Relaxed surfaces of Ca2Ba2Bi2O (I4/mmm)

Miller indices refer to the conventional cell with roughly a = 4.9 Å, c = 18.2 Å. A slab's termination, or an adsorbate's site, needn't be the most stable one. Unless it was free, the lattice is the bulk crystal's, which may come from another functional.

A (001) slab (4 Ba, 4 Bi, 4 Ca and 2 O atoms), relaxed in r2SCAN+rVV10:
14
Lattice="4.9343 0 0 0 4.9343 0 0 0 30.5533" pbc="T T F"
Ba 0 0 7.959
Bi 2.467 2.467 8.535
O 0 0 10.758
Ca 2.467 0 10.803
Ca 0 2.467 10.803
Bi 2.467 2.467 13.099
Ba 0 0 13.748
Ba 2.467 2.467 16.805
Bi 0 0 17.455
Ca 2.467 0 19.751
Ca 0 2.467 19.751
O 2.467 2.467 19.795
Bi 0 0 22.018
Ba 2.467 2.467 22.595

A (001) slab (6 Ba, 6 Bi, 6 Ca and 3 O atoms), relaxed in r2SCAN+rVV10 with the first 7 atoms held:
21
Lattice="4.9343 0 0 0 4.9343 0 0 0 39.4641" pbc="T T F"
Ba 2.467 2.467 16.811
Bi 0 0 17.452
Ca 2.467 0 19.732
Ca 0 2.467 19.732
O 2.467 2.467 19.732
Bi 0 0 22.012
Ba 2.467 2.467 22.653
Ba 0 0 7.959
Bi 2.467 2.467 8.535
O 0 0 10.758
Ca 2.467 0 10.803
Ca 0 2.467 10.803
Bi 2.467 2.467 13.099
Ba 0 0 13.748
Ba 0 0 25.716
Bi 2.467 2.467 26.365
O 0 0 28.706
Ca 2.467 0 28.661
Ca 0 2.467 28.661
Bi 2.467 2.467 30.929
Ba 0 0 31.506
